Relaxed crystal structures

DyAl3(BO3)4 (R32), relaxed in PBE:
{"group": "R32", "cell": {"a": 9.359, "c": 7.313}, "sites": [["Dy", "3a", 0, 0, 0], ["Al", "9d", 0.555, 0, 0], ["B", "3b", 0, 0, 0.5], ["B", "9e", 0.4437, 0, 0.5], ["O", "9e", 0.5919, 0, 0.5], ["O", "9e", 0.8514, 0, 0.5], ["O", "18f", 0.0321, 0.2161, 0.1878]]}

Li2(BF4)F (I41/amd), relaxed in PBE:
{"group": "I4_1/amd", "origin": 2, "cell": {"a": 5.3, "c": 12.009}, "sites": [["Li", "8c", 0, 0, 0], ["B", "4b", 0, 0.25, 0.375], ["F", "4a", 0, 0.75, 0.125], ["F", "16h", 0, 0.5307, 0.6916]]}

AlB4O6N (F-43m), relaxed in PBE:
{"group": "F-43m", "cell": {"a": 7.173}, "sites": [["Al", "4a", 0, 0, 0], ["N", "4c", 0.25, 0.25, 0.25], ["B", "16e", 0.378, 0.378, 0.378], ["O", "24f", 0.2631, 0, 0]]}

Li3(BF4)F2 (P21/m), relaxed in PBE:
{"group": "P2_1/m", "cell": {"a": 6.652, "b": 6.032, "c": 4.993, "beta": 86.39}, "sites": [["Li", "4f", 0.3504, -0.0013, 0.3411], ["Li", "2e", 0.3567, 0.25, 0.8831], ["B", "2e", 0.9169, 0.25, 0.1912], ["F", "2e", 0.1374, 0.25, 0.191], ["F", "2e", 0.8654, 0.25, 0.9246], ["F", "4f", 0.8456, 0.0592, 0.3283], ["F", "2e", 0.4715, 0.25, 0.5326], ["F", "2b", 0.5, 0, 0]]}

LiB2O3F (P21), relaxed in PBE:
{"group": "P2_1", "cell": {"a": 6.077, "b": 4.271, "c": 4.523, "beta": 92.33}, "sites": [["Li", "2a", 0.487, 0.16, 0.7199], ["B", "2a", 0.2037, 0.1115, 0.1749], ["B", "2a", 0.9954, 0.14, 0.6726], ["F", "2a", 0.4387, 0.2128, 0.2725], ["O", "2a", 0.1856, 0.1901, 0.8694], ["O", "2a", 0.2045, 0.7856, 0.2449], ["O", "2a", 0.0532, 0.2854, 0.3729]]}
